Relaxed surfaces of BiYS3 (P21/m)

Miller indices refer to the conventional cell with roughly a = 6.6 Å, b = 3.9 Å, c = 10.2 Å, beta = 100.1°. A slab's termination, or an adsorbate's site, needn't be the most stable one. Unless it was free, the lattice is the bulk crystal's, which may come from another functional.

A (10-1) slab (4 Bi, 12 S and 4 Y atoms), relaxed in r2SCAN+rVV10:
20
Lattice="3.9866 0 0 0 11.0526 0 0 0 24.9752" pbc="T T F"
S 2.99 8.029 7.536
S 0.997 0.724 7.823
Y 0.997 6.256 8.016
S 2.99 4.454 8.316
Bi 0.997 9.484 9.314
Bi 2.99 1.691 9.357
S 0.997 6.773 10.623
S 2.99 10.467 10.863
Y 2.99 5.026 11.063
S 0.997 3.056 11.216
S 2.99 4.842 13.76
Y 0.997 2.872 13.912
S 0.997 8.484 14.112
S 2.99 1.126 14.352
Bi 0.997 6.207 15.618
Bi 2.99 9.467 15.661
S 0.997 3.444 16.659
Y 2.99 1.643 16.959
S 2.99 7.175 17.152
S 0.997 10.922 17.439

A (10-1) slab with O added as an adsorbate (8 Bi, 1 O, 24 S and 8 Y atoms), relaxed in r2SCAN+rVV10 with the first 22 atoms held:
41
Lattice="7.9731 0 0 0 11.0526 0 0 0 24.9752" pbc="T T F"
S 2.99 8.029 6.286
S 6.976 8.029 6.286
S 0.997 0.724 6.573
S 4.983 0.724 6.573
Y 0.997 6.256 6.766
Y 4.983 6.256 6.766
S 2.99 4.454 7.066
S 6.976 4.454 7.066
Bi 2.99 1.691 8.107
Bi 6.976 1.691 8.107
Bi 0.997 9.484 8.064
Bi 4.983 9.484 8.064
S 0.997 6.773 9.373
S 4.983 6.773 9.373
S 2.99 10.467 9.613
S 6.976 10.467 9.613
Y 2.99 5.026 9.813
Y 6.976 5.026 9.813
S 0.997 3.056 9.966
S 4.983 3.056 9.966
S 2.99 4.842 12.51
S 6.976 4.842 12.51
Y 0.996 2.885 12.674
Y 4.984 2.86 12.682
S 0.996 8.749 12.903
S 4.984 8.783 12.919
S 2.975 1.165 13.216
S 6.992 1.164 13.216
Bi 0.999 6.293 14.282
Bi 4.984 6.154 14.396
Bi 3.04 9.598 14.455
Bi 6.931 9.597 14.453
S 0.996 3.692 15.327
S 4.983 3.6 15.417
O 0.998 0.492 15.767
Y 2.895 1.815 15.877
Y 7.073 1.812 15.877
S 2.992 7.169 15.858
S 6.978 7.171 15.856
S 4.982 0.111 16.27
S 0.997 0.765 17.484

A (10-1) slab with O added as an adsorbate (8 Bi, 1 O, 24 S and 8 Y atoms), relaxed in r2SCAN+rVV10 with the first 22 atoms held:
41
Lattice="7.9731 0 0 0 11.0526 0 0 0 24.9752" pbc="T T F"
S 2.99 8.029 6.286
S 6.976 8.029 6.286
S 0.997 0.724 6.573
S 4.983 0.724 6.573
Y 0.997 6.256 6.766
Y 4.983 6.256 6.766
S 2.99 4.454 7.066
S 6.976 4.454 7.066
Bi 2.99 1.691 8.107
Bi 6.976 1.691 8.107
Bi 0.997 9.484 8.064
Bi 4.983 9.484 8.064
S 0.997 6.773 9.373
S 4.983 6.773 9.373
S 2.99 10.467 9.613
S 6.976 10.467 9.613
Y 2.99 5.026 9.813
Y 6.976 5.026 9.813
S 0.997 3.056 9.966
S 4.983 3.056 9.966
S 2.99 4.842 12.51
S 6.976 4.842 12.51
Y 0.998 2.882 12.611
Y 4.984 2.906 12.711
S 0.996 8.573 12.745
S 4.98 8.421 12.757
S 2.972 1.185 13.147
S 6.997 1.187 13.151
Bi 4.981 6.276 14.343
Bi 0.993 6.435 14.27
Bi 3.015 9.568 14.312
Bi 6.944 9.574 14.319
S 1.004 3.676 15.383
S 4.983 3.427 15.455
Y 2.917 1.694 15.813
Y 7.054 1.701 15.815
S 2.97 7.285 15.837
S 6.992 7.286 15.838
S 0.994 10.733 15.99
S 4.989 10.953 16.158
O 1 2.595 16.695

A (10-1) slab with O added as an adsorbate (8 Bi, 1 O, 24 S and 8 Y atoms), relaxed in r2SCAN+rVV10 with the first 22 atoms held:
41
Lattice="7.9731 0 0 0 11.0526 0 0 0 24.9752" pbc="T T F"
S 2.99 8.029 6.286
S 6.976 8.029 6.286
S 0.997 0.724 6.573
S 4.983 0.724 6.573
Y 0.997 6.256 6.766
Y 4.983 6.256 6.766
S 2.99 4.454 7.066
S 6.976 4.454 7.066
Bi 2.99 1.691 8.107
Bi 6.976 1.691 8.107
Bi 0.997 9.484 8.064
Bi 4.983 9.484 8.064
S 0.997 6.773 9.373
S 4.983 6.773 9.373
S 2.99 10.467 9.613
S 6.976 10.467 9.613
Y 2.99 5.026 9.813
Y 6.976 5.026 9.813
S 0.997 3.056 9.966
S 4.983 3.056 9.966
S 2.99 4.842 12.51
S 6.976 4.842 12.51
Y 0.985 2.903 12.686
Y 4.994 2.903 12.686
S 6.976 1.173 13.292
S 2.989 1.271 13.324
S 1.03 8.834 13.287
S 4.946 8.835 13.287
Bi 0.962 6.283 14.322
Bi 5.014 6.283 14.321
Bi 6.974 9.576 14.804
Bi 2.987 9.881 14.914
S 0.945 3.704 15.412
S 5.032 3.706 15.412
Y 6.975 1.87 15.853
Y 2.989 2.049 15.901
S 6.975 7.084 15.976
S 2.988 6.702 16.11
O 2.987 8.258 16.438
S 4.931 0.295 16.549
S 1.046 0.295 16.551

A (10-1) slab (8 Bi, 24 S and 8 Y atoms), relaxed in r2SCAN+rVV10 with the first 22 atoms held:
40
Lattice="7.9731 0 0 0 11.0526 0 0 0 24.9752" pbc="T T F"
S 2.99 8.029 6.286
S 6.976 8.029 6.286
S 0.997 0.724 6.573
S 4.983 0.724 6.573
Y 0.997 6.256 6.766
Y 4.983 6.256 6.766
S 2.99 4.454 7.066
S 6.976 4.454 7.066
Bi 2.99 1.691 8.107
Bi 6.976 1.691 8.107
Bi 0.997 9.484 8.064
Bi 4.983 9.484 8.064
S 0.997 6.773 9.373
S 4.983 6.773 9.373
S 2.99 10.467 9.613
S 6.976 10.467 9.613
Y 2.99 5.026 9.813
Y 6.976 5.026 9.813
S 0.997 3.056 9.966
S 4.983 3.056 9.966
S 2.99 4.842 12.51
S 6.976 4.842 12.51
Y 0.997 2.874 12.662
Y 4.983 2.873 12.661
S 0.996 8.496 12.869
S 4.983 8.496 12.867
S 2.99 1.128 13.107
S 6.977 1.127 13.107
Bi 0.996 6.211 14.369
Bi 4.983 6.211 14.368
Bi 2.989 9.473 14.418
Bi 6.975 9.474 14.419
S 0.996 3.453 15.408
S 4.983 3.454 15.407
Y 2.99 1.651 15.713
Y 6.976 1.652 15.714
S 2.99 7.173 15.903
S 6.976 7.173 15.903
S 0.997 10.934 16.197
S 4.983 10.934 16.197

A (10-1) slab with S added as an adsorbate (8 Bi, 25 S and 8 Y atoms), relaxed in r2SCAN+rVV10 with the first 22 atoms held:
41
Lattice="7.9731 0 0 0 11.0526 0 0 0 24.9752" pbc="T T F"
S 2.99 8.029 6.286
S 6.976 8.029 6.286
S 0.997 0.724 6.573
S 4.983 0.724 6.573
Y 0.997 6.256 6.766
Y 4.983 6.256 6.766
S 2.99 4.454 7.066
S 6.976 4.454 7.066
Bi 2.99 1.691 8.107
Bi 6.976 1.691 8.107
Bi 0.997 9.484 8.064
Bi 4.983 9.484 8.064
S 0.997 6.773 9.373
S 4.983 6.773 9.373
S 2.99 10.467 9.613
S 6.976 10.467 9.613
Y 2.99 5.026 9.813
Y 6.976 5.026 9.813
S 0.997 3.056 9.966
S 4.983 3.056 9.966
S 2.99 4.842 12.51
S 6.976 4.842 12.51
Y 0.998 2.872 12.677
Y 4.985 2.877 12.685
S 4.988 8.584 12.777
S 1.001 8.697 12.88
S 2.991 1.176 13.241
S 6.979 1.176 13.243
Bi 0.998 6.314 14.28
Bi 4.984 6.186 14.37
Bi 3.108 9.555 14.362
Bi 6.861 9.554 14.364
S 0.997 3.618 15.303
S 4.984 3.582 15.455
S 2.999 7.2 15.845
S 6.966 7.197 15.846
Y 2.953 1.835 15.91
Y 7.018 1.837 15.911
S 0.996 10.922 16.12
S 4.986 0.029 16.228
S 1 1.106 17.796

A (10-1) slab with S added as an adsorbate (8 Bi, 25 S and 8 Y atoms), relaxed in r2SCAN+rVV10 with the first 22 atoms held:
41
Lattice="7.9731 0 0 0 11.0526 0 0 0 24.9752" pbc="T T F"
S 2.99 8.029 6.286
S 6.976 8.029 6.286
S 0.997 0.724 6.573
S 4.983 0.724 6.573
Y 0.997 6.256 6.766
Y 4.983 6.256 6.766
S 2.99 4.454 7.066
S 6.976 4.454 7.066
Bi 2.99 1.691 8.107
Bi 6.976 1.691 8.107
Bi 0.997 9.484 8.064
Bi 4.983 9.484 8.064
S 0.997 6.773 9.373
S 4.983 6.773 9.373
S 2.99 10.467 9.613
S 6.976 10.467 9.613
Y 2.99 5.026 9.813
Y 6.976 5.026 9.813
S 0.997 3.056 9.966
S 4.983 3.056 9.966
S 2.99 4.842 12.51
S 6.976 4.842 12.51
Y 0.998 2.874 12.606
Y 4.984 2.913 12.715
S 0.997 8.661 12.726
S 4.982 8.47 12.763
S 2.981 1.2 13.167
S 6.989 1.203 13.166
Bi 0.995 6.457 14.217
Bi 4.984 6.321 14.343
Bi 3 9.6 14.317
Bi 6.966 9.605 14.317
S 4.982 3.466 15.446
S 0.998 3.669 15.376
S 2.952 7.291 15.822
S 7.01 7.293 15.821
Y 2.976 1.702 15.858
Y 6.992 1.703 15.858
S 0.994 10.826 16.002
S 4.983 10.959 16.194
S 0.991 2.996 17.341

A (10-1) slab with S added as an adsorbate (8 Bi, 25 S and 8 Y atoms), relaxed in r2SCAN+rVV10 with the first 22 atoms held:
41
Lattice="7.9731 0 0 0 11.0526 0 0 0 24.9752" pbc="T T F"
S 2.99 8.029 6.286
S 6.976 8.029 6.286
S 0.997 0.724 6.573
S 4.983 0.724 6.573
Y 0.997 6.256 6.766
Y 4.983 6.256 6.766
S 2.99 4.454 7.066
S 6.976 4.454 7.066
Bi 2.99 1.691 8.107
Bi 6.976 1.691 8.107
Bi 0.997 9.484 8.064
Bi 4.983 9.484 8.064
S 0.997 6.773 9.373
S 4.983 6.773 9.373
S 2.99 10.467 9.613
S 6.976 10.467 9.613
Y 2.99 5.026 9.813
Y 6.976 5.026 9.813
S 0.997 3.056 9.966
S 4.983 3.056 9.966
S 2.99 4.842 12.51
S 6.976 4.842 12.51
Y 0.995 2.906 12.647
Y 4.982 2.921 12.68
S 1 8.527 12.811
S 4.985 8.51 12.889
S 3.004 1.176 13.178
S 6.96 1.176 13.182
Bi 0.998 6.302 14.289
Bi 4.985 6.338 14.354
Bi 2.926 9.548 14.456
Bi 7.045 9.549 14.451
S 4.983 3.426 15.45
S 0.993 3.584 15.449
Y 2.914 1.827 15.753
Y 7.048 1.824 15.758
S 2.952 7.216 15.88
S 7.018 7.217 15.878
S 0.998 10.946 16.073
S 3.94 10.699 16.932
S 6.03 10.693 16.934

A (10-1) slab (8 Bi, 24 S and 8 Y atoms), relaxed in HSE06+D4 with the first 22 atoms held:
40
Lattice="7.9731 0 0 0 11.0526 0 0 0 24.9752" pbc="T T F"
S 2.99 8.029 6.286
S 6.976 8.029 6.286
S 0.997 0.724 6.573
S 4.983 0.724 6.573
Y 0.997 6.256 6.766
Y 4.983 6.256 6.766
S 2.99 4.454 7.066
S 6.976 4.454 7.066
Bi 2.99 1.691 8.107
Bi 6.976 1.691 8.107
Bi 0.997 9.484 8.064
Bi 4.983 9.484 8.064
S 0.997 6.773 9.373
S 4.983 6.773 9.373
S 2.99 10.467 9.613
S 6.976 10.467 9.613
Y 2.99 5.026 9.813
Y 6.976 5.026 9.813
S 0.997 3.056 9.966
S 4.983 3.056 9.966
S 2.99 4.842 12.51
S 6.976 4.842 12.51
Y 0.997 2.877 12.641
Y 4.983 2.877 12.641
S 0.997 8.498 12.832
S 4.983 8.498 12.832
S 2.99 1.145 13.069
S 6.976 1.145 13.069
Bi 0.997 6.228 14.313
Bi 4.983 6.228 14.313
Bi 2.99 9.482 14.349
Bi 6.976 9.482 14.349
S 0.997 3.46 15.36
S 4.983 3.46 15.36
Y 2.99 1.666 15.659
Y 6.976 1.666 15.659
S 2.99 7.196 15.817
S 6.976 7.196 15.817
S 0.997 10.947 16.102
S 4.983 10.947 16.102

A (10-1) slab with O added as an adsorbate (8 Bi, 1 O, 24 S and 8 Y atoms), relaxed in HSE06+D4 with the first 22 atoms held:
41
Lattice="7.9731 0 0 0 11.0526 0 0 0 24.9752" pbc="T T F"
S 2.99 8.029 6.286
S 6.976 8.029 6.286
S 0.997 0.724 6.573
S 4.983 0.724 6.573
Y 0.997 6.256 6.766
Y 4.983 6.256 6.766
S 2.99 4.454 7.066
S 6.976 4.454 7.066
Bi 2.99 1.691 8.107
Bi 6.976 1.691 8.107
Bi 0.997 9.484 8.064
Bi 4.983 9.484 8.064
S 0.997 6.773 9.373
S 4.983 6.773 9.373
S 2.99 10.467 9.613
S 6.976 10.467 9.613
Y 2.99 5.026 9.813
Y 6.976 5.026 9.813
S 0.997 3.056 9.966
S 4.983 3.056 9.966
S 2.99 4.842 12.51
S 6.976 4.842 12.51
Y 0.996 2.896 12.655
Y 4.983 2.864 12.666
S 0.997 8.782 12.882
S 4.985 8.803 12.874
S 2.971 1.187 13.188
S 6.995 1.187 13.187
Bi 0.998 6.321 14.224
Bi 4.984 6.164 14.339
Bi 3.055 9.618 14.393
Bi 6.917 9.615 14.392
S 0.996 3.721 15.276
S 4.983 3.632 15.369
O 0.997 0.544 15.752
Y 7.079 1.849 15.832
Y 2.886 1.85 15.833
S 2.995 7.197 15.768
S 6.973 7.196 15.768
S 4.981 0.148 16.185
S 0.996 0.844 17.448

A (10-1) slab with S added as an adsorbate (8 Bi, 25 S and 8 Y atoms), relaxed in HSE06+D4 with the first 22 atoms held:
41
Lattice="7.9731 0 0 0 11.0526 0 0 0 24.9752" pbc="T T F"
S 2.99 8.029 6.286
S 6.976 8.029 6.286
S 0.997 0.724 6.573
S 4.983 0.724 6.573
Y 0.997 6.256 6.766
Y 4.983 6.256 6.766
S 2.99 4.454 7.066
S 6.976 4.454 7.066
Bi 2.99 1.691 8.107
Bi 6.976 1.691 8.107
Bi 0.997 9.484 8.064
Bi 4.983 9.484 8.064
S 0.997 6.773 9.373
S 4.983 6.773 9.373
S 2.99 10.467 9.613
S 6.976 10.467 9.613
Y 2.99 5.026 9.813
Y 6.976 5.026 9.813
S 0.997 3.056 9.966
S 4.983 3.056 9.966
S 2.99 4.842 12.51
S 6.976 4.842 12.51
Y 0.997 2.876 12.658
Y 4.984 2.881 12.668
S 4.984 8.598 12.752
S 0.997 8.716 12.863
S 2.989 1.191 13.212
S 6.979 1.191 13.213
Bi 0.998 6.335 14.229
Bi 4.984 6.205 14.314
Bi 3.11 9.569 14.312
Bi 6.855 9.57 14.313
S 0.998 3.64 15.254
S 4.984 3.605 15.404
S 3.002 7.217 15.766
S 6.965 7.217 15.766
Y 2.951 1.866 15.853
Y 7.018 1.867 15.854
S 0.997 10.966 16.037
S 4.985 0.063 16.147
S 0.999 1.132 17.718
